Relaxed structures from a DFT study of these cases:
- an O vacancy with added H near the interface of amorphous SiO2 on amorphous InGaZnO4 (model 2)
- an O vacancy near the interface of amorphous SiO2 on amorphous InGaZnO4 (model 2)

They can include metastable forms and reference structures, such as a clean host or a free molecule. Learned potentials proposed many of the starting structures, and made any amorphous part.

A periodic cell (Ga20HIn20O149Si35Zn20, charge +3), relaxed in r2SCAN:
245
Lattice="11 0 0 0 11 0 0 0 26.7144" pbc="T T T"
O 4.714 3.145 0.021
O 6.896 1.327 0.223
O 3.587 9.087 0.171
Zn 8.986 0.979 0.254
Zn 10.585 3.419 0.532
O 7.234 3.841 0.54
O 6.668 6.776 0.58
Zn 5.67 10.985 0.699
O 6.713 9.387 0.827
O 9.674 10.279 1.044
Zn 2.732 7.583 1.229
Ga 2.524 10.577 1.175
O 9.221 6.048 1.56
O 9.408 2.344 1.7
Zn 2.145 2.667 1.684
O 4.012 6.248 1.703
O 4.196 0.095 1.825
O 1.437 9.189 1.808
O 0.696 4.179 2.029
H 8.658 6.746 1.955
O 1.54 0.907 2.162
Zn 10.978 6.13 2.32
In 8.164 9.569 2.403
Zn 10.537 0.829 2.537
In 5.822 6.676 2.489
In 7.829 3.335 2.632
O 1.611 6.862 2.909
O 3.308 3.344 2.981
O 7.657 7.666 3.17
In 2.992 5.335 3.316
O 8.89 0.131 3.517
O 6.503 2.044 3.511
O 6.817 5.052 3.451
Ga 4.614 10.288 3.467
Ga 1.68 8.589 3.665
O 3.591 8.788 3.736
O 6.437 10.204 3.743
Zn 4.667 2.404 3.945
In 0.119 3.663 3.996
Ga 8.451 6.047 4.244
Zn 1.917 0.833 4.299
O 0.178 1.68 4.325
O 9.098 4.108 4.286
O 10.222 6.57 4.264
O 4.594 6.34 4.408
O 3.876 0.613 4.513
Ga 7.316 0.788 4.612
O 0.919 10.01 4.599
O 1.614 4.724 5.112
Zn 6.992 8.674 5.118
Zn 10.013 0.059 5.207
Ga 5.813 5.096 5.192
O 4.534 3.716 5.475
O 7.169 6.638 5.535
O 1.899 7.785 5.548
Ga 3.845 7.78 5.495
O 8.676 1.46 5.765
O 8.551 9.586 5.824
O 5.2 9.042 5.986
In 0.276 6.404 6.132
Ga 2.807 3.667 6.166
O 6.232 0.983 6.297
O 2.426 1.849 6.286
O 6.984 4.294 6.423
In 9.072 3.375 6.514
Ga 1.11 9.499 6.452
In 4.333 0.125 6.558
O 9.501 5.443 6.935
O 0.038 10.998 6.915
O 4.262 6.734 7.037
O 2.745 9.868 7.221
Zn 6.197 2.74 7.329
O 0.011 3.135 7.335
Ga 7.732 5.927 7.256
Zn 7.975 0.587 7.443
Ga 0.909 1.518 7.367
O 10.826 8.326 7.354
Ga 8.989 8.9 7.465
Zn 5.718 7.988 7.627
O 2.811 4.208 7.937
O 7.679 7.673 7.958
O 1.163 6.161 8.102
O 8.074 2.437 8.204
Ga 3.101 6.171 8.349
O 4.408 0.672 8.607
Zn 0.813 4.308 8.674
O 8.417 10.189 8.667
Zn 3.397 2.522 8.867
O 1.672 1.507 9.042
O 5.405 3.115 9.013
O 7.248 5.327 8.993
Ga 0.605 7.793 9.176
O 5.271 8.826 9.224
In 3.421 9.801 9.22
O 2.544 7.764 9.5
O 4.257 5.854 9.792
Ga 5.705 4.699 9.898
O 10.084 7.129 9.94
Ga 8.579 2.633 9.955
Ga 8.697 5.935 9.997
O 0.458 9.522 10.04
Zn 9.764 10.507 10.04
O 9.969 1.445 10.087
In 5.23 1.336 10.513
Ga 0.675 1.954 10.505
O 9.267 4.26 10.547
In 6.858 8.846 10.502
O 1.025 3.828 10.675
O 3.661 2.664 10.838
O 7.287 2.019 11.139
O 3.402 10.671 11.09
O 7.841 7.042 11.211
Ga 3.746 7.097 11.159
O 5.976 10.594 11.407
O 8.621 9.694 11.505
Ga 2.7 3.936 11.635
O 5.977 4.716 11.708
In 1.503 10.104 11.762
O 5.333 7.867 11.947
Zn 10.532 4.567 12.026
O 0.862 1.107 12.096
O 3.014 5.682 12.213
In 9.609 7.945 12.233
O 2.717 8.282 12.239
In 7.495 0.311 12.58
O 10.845 6.34 12.584
Zn 6.943 3.35 12.674
In 4.331 9.673 12.809
In 6.691 6.34 12.858
Zn 1.477 7.056 13.159
O 0.285 9.035 13.295
O 2.454 3.44 13.381
O 6.124 1.866 13.531
O 8.055 4.689 13.59
O 10.326 3.442 13.664
O 8.969 0.671 13.849
O 8.203 7.509 13.843
O 2.403 10.477 13.805
In 0.915 2.048 13.93
O 5.619 10.492 14.191
In 3.398 5.031 14.284
O 5.223 6.16 14.41
Si 1.105 9.83 14.5
Si 9.147 4.056 14.64
Si 5.571 1.002 14.8
O 0.141 0.054 14.998
O 2.113 6.495 15.044
O 4.096 1.504 15.242
Si 9.498 10.936 15.159
O 8.973 9.433 15.318
Si 8.151 8.057 15.371
O 8.305 2.96 15.47
O 3.985 8.203 15.583
O 1.611 2.478 15.75
Si 5.26 7.203 15.694
O 6.563 8.119 15.723
O 9.824 5.008 15.777
O 1.397 8.891 15.764
Si 2.483 7.739 16.049
O 6.556 1.13 16.084
Si 3.129 2.391 16.172
O 3.844 3.961 16.153
O 9.147 0.705 16.519
Si 7.962 1.796 16.532
O 8.785 7.194 16.555
O 5.069 6.206 16.953
Si 9.363 5.806 17.122
Si 4.641 4.72 17.42
O 2.519 7.476 17.623
O 3.145 1.915 17.696
O 5.914 3.848 17.795
O 7.962 2.353 18.035
O 8.232 5.005 17.95
O 10.532 6.161 18.177
O 0.717 0.758 18.432
Si 7.37 3.765 18.51
O 3.632 4.794 18.649
Si 1.99 1.744 18.81
Si 2.546 7.899 19.19
O 1.373 3.169 19.255
O 9.828 9.754 19.293
O 2.955 9.439 19.445
Si 10.826 0.026 19.588
Si 10.832 6.532 19.733
O 1.103 7.519 19.785
O 2.855 1.06 20.003
O 3.624 7.026 19.996
O 7.277 3.744 20.11
Si 3.773 5.437 20.138
O 9.899 1.106 20.394
O 0.102 5.13 20.523
O 9.665 7.4 20.473
Si 2.528 10.571 20.532
Si 1.242 3.979 20.647
Si 9.266 8.961 20.636
O 5.229 5.232 20.728
O 0.93 10.478 20.656
O 2.635 4.723 21.029
O 7.676 9.022 21.023
Si 6.491 4.46 21.319
Si 9.388 0.556 21.835
O 0.985 2.847 21.784
O 9.8 9.94 21.886
O 7.77 0.515 21.996
O 7.47 5.552 21.974
O 3.17 10.424 21.987
Si 7.231 9.987 22.275
O 5.925 3.364 22.361
O 5.642 9.883 22.39
O 10.06 1.47 22.986
Si 4.37 10.636 23.014
Si 0.481 2.226 23.164
O 4.795 1.163 23.321
O 9.627 4.924 23.325
Si 8.296 5.87 23.304
O 8.938 7.367 23.36
Si 5.283 2.659 23.631
O 7.817 9.646 23.776
O 1.416 1.194 24.036
O 0.496 3.433 24.243
O 3.943 3.405 24.243
O 0.89 5.996 24.339
Si 10.761 4.836 24.443
Si 8.908 8.617 24.378
O 3.889 9.979 24.42
O 7.385 5.582 24.59
O 6.412 2.719 24.817
O 10.322 9.194 24.85
O 3.138 7.398 24.864
Si 2.004 6.388 25.437
O 5.585 8.296 25.371
Si 4.004 8.686 25.364
Si 1.2 1.274 25.641
Si 3.438 3.554 25.76
O 8.237 8.052 25.81
O 10.125 4.797 25.962
O 2.726 4.994 25.99
O 10.739 1.702 26.21
O 2.302 2.415 26.291
O 1.582 10.822 26.278
Si 6.303 2.788 26.422
In 8.19 5.551 26.421
Si 6.746 8.158 26.454
O 1.238 7.174 26.661
In 0.177 9.159 26.676

A periodic cell (Ga20HIn20O149Si35Zn20, net moment 1 μB), relaxed in r2SCAN:
245
Lattice="11 0 0 0 11 0 0 0 26.7144" pbc="T T T"
In 8.414 5.883 0.087
In 10.993 9.008 0.056
Zn 9.025 1.123 0.241
O 6.992 1.513 0.195
O 3.5 9.047 0.16
Zn 10.717 3.48 0.599
O 7.269 4.021 0.568
O 6.709 6.963 0.747
O 6.782 9.544 0.893
O 9.73 10.488 0.997
Zn 5.903 0.26 1.073
Ga 2.523 10.518 1.123
Zn 2.673 7.554 1.25
O 9.663 7.668 1.226
Zn 2.292 2.551 1.728
O 3.958 6.207 1.667
O 4.209 0.044 1.811
O 9.479 2.42 1.76
O 1.399 9.17 1.819
O 0.949 4.096 2.012
H 8.906 5.444 2.092
O 1.589 0.842 2.162
In 8.444 9.215 2.266
Zn 10.746 6.71 2.433
Zn 10.534 0.719 2.469
In 7.792 3.329 2.603
In 5.702 6.656 2.586
O 3.499 3.304 2.947
O 1.542 6.854 2.944
In 2.848 5.231 3.195
O 6.514 1.886 3.326
O 7.49 7.595 3.445
Ga 4.563 10.243 3.47
O 8.918 10.809 3.528
O 6.725 5.024 3.594
Ga 1.656 8.61 3.66
O 3.549 8.73 3.689
In 0.081 3.615 3.844
O 6.366 10.127 3.755
Ga 8.457 5.935 3.872
Zn 4.75 2.357 4.031
O 0.125 1.632 4.243
Zn 1.895 0.835 4.302
O 9.088 4.062 4.265
O 10.092 6.657 4.334
O 4.437 6.242 4.404
O 3.844 0.589 4.51
Ga 7.324 0.624 4.47
O 0.909 10.017 4.63
O 1.549 4.655 5.085
Zn 6.887 8.645 5.131
Zn 10.056 0.067 5.16
Ga 5.706 5.115 5.327
Ga 3.717 7.69 5.462
O 1.796 7.776 5.542
O 8.627 1.364 5.627
O 4.542 3.622 5.587
O 5.028 8.983 5.969
In 0.259 6.318 6.134
O 6.647 6.713 6.086
O 8.335 9.558 6.069
O 6.191 0.926 6.218
Ga 2.749 3.612 6.153
O 2.317 1.8 6.254
In 9.043 3.255 6.407
O 7.029 4.199 6.376
In 4.316 0.034 6.524
Ga 1.081 9.48 6.479
O 10.961 10.966 6.938
O 9.521 5.314 6.972
O 3.99 6.625 7.02
Zn 7.885 0.395 7.303
Zn 6.159 2.665 7.267
Ga 7.732 5.783 7.296
O 2.685 9.872 7.269
Ga 0.868 1.48 7.417
O 10.886 3.034 7.441
O 10.869 8.3 7.43
Zn 5.566 7.718 7.499
Ga 9.048 8.825 7.57
O 2.774 4.098 7.919
O 8.049 2.27 8.12
O 1.065 6.083 8.202
O 8.206 7.377 8.329
Ga 2.975 5.949 8.374
O 4.427 0.613 8.58
Zn 0.17 4.424 8.784
O 8.371 10.111 8.772
Zn 3.35 2.477 8.859
O 5.402 3.053 8.994
O 7.204 5.217 9.042
O 5.416 8.733 9.046
O 1.667 1.416 9.079
Ga 0.664 7.806 9.228
In 3.534 9.709 9.182
O 2.581 7.73 9.546
Ga 8.61 2.7 9.804
O 4.18 5.747 9.809
Ga 8.719 6.159 9.802
Ga 5.665 4.635 9.908
O 0.515 9.569 10.021
Zn 9.835 10.555 10.007
O 9.502 4.378 10.149
O 9.962 1.492 10.157
O 10.321 7.072 10.233
In 7.024 8.938 10.309
In 5.278 1.333 10.433
Ga 0.697 1.964 10.516
O 3.677 2.624 10.84
O 1.04 3.809 10.782
O 7.363 2.152 11.094
Ga 3.706 7.081 11.127
O 3.495 10.597 11.064
O 7.88 7.106 11.167
O 6.1 10.617 11.325
O 8.738 9.732 11.516
Ga 2.742 3.917 11.637
O 5.915 4.731 11.741
In 1.57 10.106 11.74
Zn 10.567 4.663 11.913
O 5.31 7.863 11.862
O 0.907 1.094 12.102
O 2.982 5.684 12.224
In 9.663 7.936 12.237
O 2.715 8.266 12.281
In 7.659 0.403 12.425
Zn 6.931 3.383 12.666
O 10.786 6.291 12.846
In 6.692 6.406 12.766
In 4.408 9.648 12.758
Zn 1.467 7.048 13.166
O 0.306 9.058 13.304
O 2.581 3.421 13.41
O 6.199 1.827 13.483
O 8.084 4.734 13.535
O 10.346 3.463 13.61
O 8.171 7.579 13.825
O 2.441 10.497 13.802
O 8.995 0.735 13.858
In 0.957 2.096 13.892
O 5.598 10.469 14.211
In 3.464 5.078 14.251
O 5.282 6.216 14.407
Si 1.14 9.855 14.485
Si 9.181 4.1 14.578
Si 5.622 0.99 14.757
O 0.173 0.07 15.009
O 2.173 6.501 15.085
O 4.168 1.548 15.23
Si 9.531 10.988 15.152
O 8.97 9.5 15.338
O 8.31 3.035 15.443
Si 8.171 8.11 15.351
O 4.03 8.237 15.611
O 1.649 2.483 15.734
Si 5.303 7.237 15.7
O 9.862 5.021 15.753
O 6.605 8.15 15.794
O 1.438 8.916 15.76
O 6.603 1.157 16.055
Si 3.176 2.424 16.135
Si 2.526 7.768 16.052
O 3.89 3.995 16.153
O 9.194 0.79 16.507
Si 7.99 1.863 16.501
O 8.866 7.239 16.505
O 5.104 6.23 16.957
Si 9.403 5.84 17.078
Si 4.656 4.755 17.427
O 2.561 7.528 17.637
O 3.181 1.971 17.675
O 5.92 3.902 17.876
O 8.246 5.071 17.912
O 7.975 2.427 18.015
O 10.562 6.181 18.16
O 0.761 0.794 18.406
Si 7.405 3.841 18.526
O 3.631 4.844 18.648
Si 2.028 1.788 18.785
Si 2.582 7.931 19.203
O 1.394 3.194 19.27
O 9.875 9.793 19.258
O 3.002 9.465 19.477
Si 10.867 0.068 19.563
Si 10.856 6.563 19.714
O 1.131 7.547 19.782
O 2.901 1.099 19.969
O 3.651 7.05 20.02
O 7.375 3.88 20.138
Si 3.795 5.457 20.147
O 9.94 1.155 20.353
O 9.687 7.442 20.435
O 0.123 5.164 20.511
Si 2.569 10.626 20.534
Si 9.291 9.007 20.601
O 0.97 10.526 20.635
Si 1.255 4.006 20.665
O 5.253 5.232 20.73
O 2.653 4.749 21.034
O 7.698 9.072 20.962
Si 6.491 4.449 21.375
Si 9.398 0.608 21.79
O 0.98 2.896 21.809
O 9.823 9.996 21.835
O 7.774 0.564 21.879
O 3.204 10.531 21.989
Si 7.241 10.041 22.215
O 5.878 3.244 22.26
O 7.325 5.481 22.266
O 5.651 9.899 22.326
O 10.037 1.526 22.951
Si 4.406 10.634 23.039
Si 0.454 2.282 23.198
O 4.906 1.115 23.439
O 9.597 5.006 23.425
O 8.787 7.427 23.364
Si 8.238 5.901 23.528
Si 5.328 2.651 23.64
O 7.85 9.773 23.704
O 1.389 1.238 24.034
O 3.97 3.384 24.202
O 0.438 3.487 24.263
O 0.913 6.017 24.304
Si 8.86 8.692 24.375
O 3.866 9.929 24.379
Si 10.75 4.907 24.524
O 6.487 2.872 24.771
O 3.194 7.365 24.808
O 10.309 9.164 24.836
O 7.542 5.674 24.94
Si 2.042 6.386 25.404
Si 3.974 8.676 25.381
O 5.559 8.345 25.451
Si 1.224 1.267 25.661
Si 3.474 3.545 25.733
O 8.137 8.232 25.785
O 2.741 4.971 25.918
O 10.202 4.92 26.08
O 10.797 1.81 26.212
O 2.396 2.371 26.259
O 1.546 10.805 26.259
Si 6.393 2.973 26.392
Si 6.714 8.309 26.545
O 1.293 7.157 26.612
O 4.784 3.235 26.684

A periodic cell (Ga20HIn20O149Si35Zn20, net moment 1 μB), relaxed in r2SCAN:
245
Lattice="11 0 0 0 11 0 0 0 26.7144" pbc="T T T"
O 1.389 7.008 0.009
In 0.036 8.986 0.049
In 8.395 5.903 0.074
Zn 8.955 0.985 0.242
O 6.997 1.447 0.208
O 3.493 9.059 0.166
Zn 10.552 3.343 0.518
O 7.271 3.997 0.566
O 6.723 7.014 0.739
O 6.872 9.59 0.966
O 9.77 10.406 1.014
O 9.787 7.476 1.125
Ga 2.523 10.539 1.136
Zn 2.813 7.628 1.352
Zn 6.039 0.328 1.452
Zn 0.237 6.203 1.548
Zn 2.176 2.619 1.649
O 9.403 2.322 1.74
O 4.014 6.198 1.711
O 4.201 0.011 1.848
O 1.406 9.149 1.8
O 0.732 4.207 1.868
O 1.542 0.877 2.112
H 8.856 5.44 2.117
In 8.576 9.097 2.271
Zn 10.496 0.714 2.482
In 7.798 3.339 2.629
In 5.779 6.651 2.592
O 1.489 6.769 2.922
O 3.321 3.316 2.951
O 6.458 1.824 3.203
In 2.935 5.301 3.317
O 7.533 7.604 3.438
Ga 4.475 10.185 3.509
O 8.882 10.77 3.514
O 6.769 5.025 3.605
Ga 1.498 8.508 3.652
O 3.435 8.691 3.681
O 6.294 10.13 3.747
In 0.149 3.663 3.838
Ga 8.617 5.982 3.793
Zn 4.671 2.348 3.937
Zn 1.855 0.81 4.25
O 0.122 1.667 4.224
O 9.15 4.083 4.258
O 4.497 6.302 4.432
O 3.787 0.592 4.49
Ga 7.27 0.603 4.454
O 10.022 6.816 4.554
O 0.839 9.996 4.591
Zn 10.021 0.074 5.141
O 1.582 4.672 5.097
Zn 6.879 8.641 5.122
Ga 5.757 5.124 5.307
O 4.541 3.649 5.472
Ga 3.677 7.735 5.47
O 1.753 7.778 5.539
O 8.581 1.381 5.563
O 4.995 9.025 5.938
Ga 2.78 3.607 6.143
O 6.638 6.728 6.12
O 8.281 9.598 6.096
O 6.152 0.952 6.193
In 0.216 6.34 6.169
O 2.358 1.794 6.283
In 9.043 3.248 6.374
O 7.036 4.201 6.38
In 4.254 0.095 6.518
Ga 1.047 9.484 6.456
O 10.948 10.987 6.905
O 3.94 6.686 7.028
O 9.521 5.263 7.131
Zn 7.853 0.386 7.278
Zn 6.174 2.665 7.278
Ga 7.721 5.786 7.319
O 2.652 9.882 7.254
Ga 0.878 1.48 7.412
O 10.898 3.027 7.376
Zn 5.542 7.743 7.482
O 10.849 8.326 7.457
Ga 9.026 8.837 7.574
O 2.841 4.114 7.892
O 8.057 2.254 8.1
O 1.047 6.081 8.202
O 8.193 7.39 8.343
Ga 2.954 5.954 8.372
O 4.404 0.618 8.58
Zn 10.973 4.487 8.676
O 8.354 10.123 8.78
Zn 3.332 2.496 8.866
O 5.409 3.048 8.997
O 5.401 8.745 9.038
O 1.65 1.434 9.085
O 7.172 5.234 9.058
Ga 0.645 7.815 9.238
In 3.515 9.709 9.167
O 2.559 7.74 9.55
Ga 8.585 2.69 9.798
O 4.158 5.753 9.811
Ga 8.694 6.166 9.813
Ga 5.636 4.634 9.918
O 0.492 9.574 10.036
Zn 9.819 10.565 10.013
O 9.473 4.374 10.149
O 9.949 1.501 10.153
O 10.308 7.063 10.24
In 7.012 8.943 10.3
In 5.254 1.327 10.434
Ga 0.677 1.992 10.52
O 3.683 2.652 10.838
O 1.028 3.811 10.833
O 7.346 2.149 11.091
Ga 3.689 7.086 11.127
O 3.486 10.603 11.053
O 7.867 7.119 11.177
O 6.087 10.617 11.325
O 8.724 9.737 11.52
Ga 2.728 3.92 11.655
O 5.899 4.737 11.75
In 1.561 10.12 11.74
Zn 10.569 4.678 11.911
O 5.296 7.866 11.86
O 0.897 1.105 12.101
O 2.97 5.692 12.234
In 9.652 7.946 12.243
O 2.703 8.275 12.278
In 7.643 0.403 12.429
Zn 6.924 3.389 12.663
In 6.681 6.413 12.77
In 4.398 9.653 12.751
O 10.771 6.301 12.855
Zn 1.456 7.055 13.165
O 0.301 9.066 13.306
O 2.601 3.42 13.429
O 6.197 1.832 13.484
O 8.075 4.736 13.539
O 10.341 3.467 13.613
O 8.161 7.584 13.833
O 2.439 10.503 13.8
O 8.982 0.726 13.862
In 0.957 2.108 13.891
O 5.592 10.475 14.204
In 3.467 5.092 14.253
O 5.281 6.231 14.416
Si 1.138 9.863 14.485
Si 9.177 4.103 14.579
Si 5.619 0.993 14.756
O 0.172 0.079 15.006
O 2.168 6.511 15.081
O 4.168 1.557 15.229
Si 9.53 10.986 15.153
O 8.984 9.492 15.349
O 8.308 3.038 15.449
Si 8.166 8.112 15.36
O 4.026 8.249 15.615
O 1.647 2.487 15.738
Si 5.301 7.254 15.708
O 9.861 5.025 15.753
O 6.601 8.169 15.802
O 1.437 8.926 15.763
Si 2.522 7.775 16.05
O 6.602 1.153 16.052
Si 3.176 2.436 16.13
O 3.889 4.009 16.155
O 9.193 0.788 16.507
Si 7.989 1.859 16.5
O 8.844 7.23 16.516
O 5.1 6.245 16.965
Si 9.411 5.841 17.082
Si 4.666 4.762 17.425
O 2.557 7.518 17.633
O 3.192 1.987 17.671
O 5.942 3.914 17.847
O 8.28 5.059 17.939
O 7.974 2.416 18.017
O 10.58 6.199 18.148
O 0.779 0.799 18.4
Si 7.414 3.833 18.523
O 3.664 4.831 18.666
Si 2.044 1.794 18.781
Si 2.599 7.925 19.197
O 9.898 9.795 19.25
O 1.408 3.195 19.279
O 3.013 9.464 19.456
Si 10.887 0.072 19.556
Si 10.872 6.566 19.706
O 1.155 7.538 19.792
O 2.922 1.102 19.958
O 3.678 7.052 20.009
O 7.359 3.86 20.134
Si 3.812 5.459 20.16
O 9.954 1.161 20.339
O 9.707 7.447 20.432
O 0.122 5.163 20.501
Si 2.592 10.626 20.516
Si 9.313 9.011 20.593
O 0.993 10.534 20.629
Si 1.26 4.014 20.666
O 5.254 5.228 20.781
O 2.651 4.768 21.038
O 7.722 9.066 20.962
Si 6.503 4.429 21.387
Si 9.399 0.615 21.77
O 0.983 2.917 21.823
O 9.842 10.008 21.82
O 7.774 0.559 21.852
O 3.251 10.521 21.957
Si 7.268 10.033 22.216
O 5.906 3.22 22.278
O 7.373 5.449 22.26
O 5.684 9.837 22.355
O 10.024 1.54 22.935
Si 4.431 10.59 23.033
Si 0.446 2.28 23.195
O 4.962 1.058 23.441
O 9.658 5.063 23.434
O 8.766 7.448 23.356
Si 8.265 5.909 23.521
Si 5.369 2.598 23.649
O 7.913 9.813 23.702
O 1.376 1.215 24.013
O 3.993 3.301 24.21
O 0.423 3.463 24.289
O 3.828 9.881 24.345
O 0.993 5.982 24.37
Si 8.885 8.702 24.377
Si 10.789 4.909 24.546
O 6.516 2.833 24.787
O 10.361 9.109 24.825
O 7.562 5.67 24.927
O 3.26 7.321 24.891
Si 4 8.686 25.404
Si 2.143 6.302 25.464
O 5.596 8.446 25.489
Si 1.199 1.21 25.638
Si 3.508 3.447 25.741
O 8.157 8.285 25.794
O 2.828 4.892 25.951
O 10.221 4.924 26.1
O 10.744 1.703 26.17
O 2.362 2.329 26.249
O 1.551 10.761 26.243
Si 6.417 2.904 26.411
Si 6.751 8.398 26.585
O 4.797 3.123 26.703

A periodic cell (Ga20HIn20O149Si35Zn20, charge +3), relaxed in r2SCAN:
245
Lattice="11 0 0 0 11 0 0 0 26.7144" pbc="T T T"
O 4.727 3.08 0.02
O 1.248 7.02 0.021
O 6.904 1.3 0.224
O 3.586 9.078 0.184
Zn 8.943 0.948 0.269
Zn 10.556 3.315 0.468
O 7.243 3.828 0.55
O 6.671 6.761 0.582
Zn 5.671 10.98 0.747
O 6.707 9.374 0.842
O 9.634 10.269 1.054
Ga 2.506 10.556 1.186
Zn 2.8 7.622 1.299
O 9.367 6.073 1.481
Zn 0.316 6.05 1.558
O 9.383 2.33 1.696
Zn 2.173 2.63 1.667
O 4.024 6.236 1.717
O 4.174 0.078 1.836
O 1.4 9.145 1.779
O 0.734 4.108 1.877
H 8.893 6.778 1.959
O 1.519 0.881 2.146
In 8.155 9.558 2.435
In 5.844 6.664 2.496
Zn 10.52 0.865 2.566
In 7.842 3.364 2.669
O 1.539 6.788 2.888
O 3.297 3.351 2.972
O 7.683 7.647 3.155
In 3.009 5.348 3.356
O 8.88 0.131 3.532
O 6.5 2.048 3.494
O 6.806 5.051 3.463
Ga 4.574 10.263 3.489
Ga 1.566 8.51 3.68
O 3.514 8.775 3.7
O 6.411 10.195 3.741
Zn 4.662 2.415 3.939
In 0.15 3.776 3.896
O 9.152 4.237 4.247
Zn 1.889 0.845 4.289
O 0.19 1.78 4.286
Ga 8.502 6.159 4.271
O 4.6 6.373 4.414
O 3.85 0.62 4.503
O 10.161 6.853 4.49
Ga 7.293 0.796 4.616
O 0.879 10.013 4.577
O 1.622 4.745 5.101
Zn 10.001 0.109 5.208
Ga 5.823 5.113 5.185
Zn 6.964 8.703 5.165
O 4.519 3.747 5.45
O 7.147 6.665 5.546
Ga 3.812 7.801 5.488
O 1.876 7.8 5.552
O 8.664 1.519 5.732
O 8.468 9.691 5.894
O 5.151 9.075 5.972
Ga 2.799 3.684 6.164
In 0.229 6.436 6.198
O 6.214 1 6.288
O 2.443 1.859 6.302
O 6.989 4.304 6.415
Ga 1.087 9.52 6.441
In 9.094 3.4 6.52
In 4.294 0.173 6.558
O 0.03 0.038 6.89
O 4.234 6.765 7.037
O 9.483 5.429 7.052
O 2.713 9.904 7.225
Zn 6.215 2.754 7.337
O 0.025 3.15 7.349
Ga 7.71 5.939 7.265
Zn 7.967 0.583 7.418
Ga 0.92 1.536 7.379
O 10.811 8.378 7.395
Ga 8.971 8.927 7.491
Zn 5.688 8.011 7.623
O 2.8 4.231 7.934
O 7.658 7.696 7.96
O 1.149 6.187 8.128
O 8.08 2.433 8.197
Ga 3.086 6.192 8.354
O 4.4 0.693 8.61
Zn 0.797 4.33 8.69
O 8.399 10.211 8.701
Zn 3.393 2.55 8.871
O 5.401 3.132 9.01
O 7.219 5.351 9.002
O 1.676 1.514 9.055
Ga 0.597 7.83 9.2
O 5.26 8.85 9.223
In 3.409 9.826 9.22
O 2.536 7.793 9.509
O 4.238 5.869 9.797
Ga 8.573 2.647 9.949
Ga 5.687 4.713 9.907
Ga 8.689 5.954 9.986
O 10.075 7.157 9.955
O 9.967 1.466 10.103
O 0.451 9.551 10.066
Zn 9.755 10.531 10.062
In 5.222 1.349 10.515
Ga 0.674 1.968 10.513
O 9.261 4.279 10.536
In 6.861 8.867 10.489
O 1.022 3.843 10.683
O 3.664 2.692 10.84
O 7.281 2.038 11.137
O 3.403 10.692 11.096
Ga 3.738 7.117 11.163
O 7.833 7.057 11.208
O 5.977 10.608 11.406
O 8.617 9.707 11.52
Ga 2.695 3.954 11.643
O 5.959 4.731 11.717
In 1.507 10.124 11.779
O 5.329 7.882 11.943
Zn 10.521 4.584 12.021
O 0.865 1.125 12.105
O 3.006 5.702 12.22
In 9.604 7.955 12.233
O 2.716 8.3 12.246
In 7.497 0.328 12.578
O 10.841 6.351 12.589
Zn 6.934 3.365 12.672
In 4.337 9.687 12.806
In 6.684 6.358 12.855
Zn 1.47 7.075 13.165
O 0.289 9.04 13.312
O 2.454 3.455 13.389
O 6.128 1.875 13.531
O 8.05 4.702 13.587
O 10.321 3.454 13.659
O 8.972 0.685 13.85
O 8.198 7.517 13.846
O 2.406 10.489 13.817
In 0.911 2.067 13.936
O 5.62 10.502 14.195
In 3.397 5.05 14.287
O 5.223 6.175 14.417
Si 1.108 9.841 14.513
Si 9.142 4.067 14.635
Si 5.573 1.013 14.8
O 0.142 0.065 15.004
O 2.111 6.512 15.048
O 4.097 1.52 15.235
Si 9.498 10.946 15.158
O 8.97 9.445 15.316
Si 8.153 8.067 15.373
O 8.303 2.97 15.468
O 3.988 8.215 15.601
Si 5.262 7.213 15.704
O 6.568 8.125 15.738
O 1.608 2.486 15.757
O 9.823 5.016 15.773
O 1.403 8.909 15.782
O 6.554 1.142 16.087
Si 2.484 7.749 16.058
Si 3.13 2.4 16.169
O 3.839 3.973 16.158
O 9.146 0.714 16.519
Si 7.963 1.805 16.529
O 8.801 7.209 16.555
O 5.065 6.214 16.962
Si 9.37 5.815 17.117
Si 4.646 4.724 17.421
O 2.516 7.467 17.63
O 3.153 1.911 17.69
O 5.924 3.854 17.777
O 7.972 2.364 18.033
O 8.237 5.02 17.95
O 10.543 6.16 18.172
O 0.729 0.743 18.432
Si 7.375 3.776 18.5
O 3.654 4.78 18.666
Si 2.002 1.733 18.804
Si 2.552 7.885 19.197
O 1.379 3.156 19.252
O 9.849 9.734 19.294
O 2.956 9.427 19.449
Si 10.838 0.014 19.588
Si 10.839 6.517 19.731
O 1.115 7.497 19.802
O 2.87 1.052 19.996
O 3.637 7.016 20
O 7.271 3.752 20.099
Si 3.777 5.426 20.153
O 9.896 1.089 20.385
O 0.095 5.108 20.516
O 9.673 7.382 20.474
Si 2.54 10.566 20.531
Si 1.24 3.965 20.642
Si 9.278 8.943 20.633
O 0.942 10.483 20.667
O 5.217 5.215 20.781
O 2.624 4.72 21.031
O 7.688 8.998 21.024
Si 6.494 4.438 21.328
Si 9.384 0.538 21.825
O 0.983 2.833 21.78
O 9.808 9.925 21.883
O 7.766 0.488 21.99
O 7.476 5.522 21.993
O 3.197 10.42 21.979
Si 7.244 9.956 22.279
O 5.957 3.313 22.357
O 5.658 9.825 22.412
O 10.052 1.456 22.977
Si 4.389 10.595 23.021
Si 0.479 2.197 23.152
O 4.847 1.109 23.348
O 9.65 4.904 23.323
Si 8.311 5.84 23.316
O 8.944 7.34 23.368
Si 5.323 2.615 23.634
O 7.85 9.633 23.779
O 1.412 1.15 24.011
O 0.5 3.391 24.248
O 3.971 3.35 24.233
Si 10.779 4.803 24.441
O 0.922 5.952 24.355
Si 8.919 8.587 24.386
O 3.871 9.935 24.412
O 7.415 5.549 24.61
O 6.445 2.705 24.824
O 3.125 7.369 24.925
O 10.352 9.122 24.863
O 5.583 8.28 25.384
Si 4.003 8.665 25.382
Si 2.036 6.305 25.463
Si 1.201 1.221 25.617
Si 3.46 3.476 25.749
O 8.235 8.047 25.818
O 10.152 4.777 25.965
O 2.761 4.92 25.991
O 10.726 1.621 26.18
O 2.315 2.347 26.263
O 1.586 10.776 26.264
Si 6.325 2.766 26.429
In 8.203 5.547 26.449
Si 6.747 8.149 26.468
In 0.137 9.192 26.709
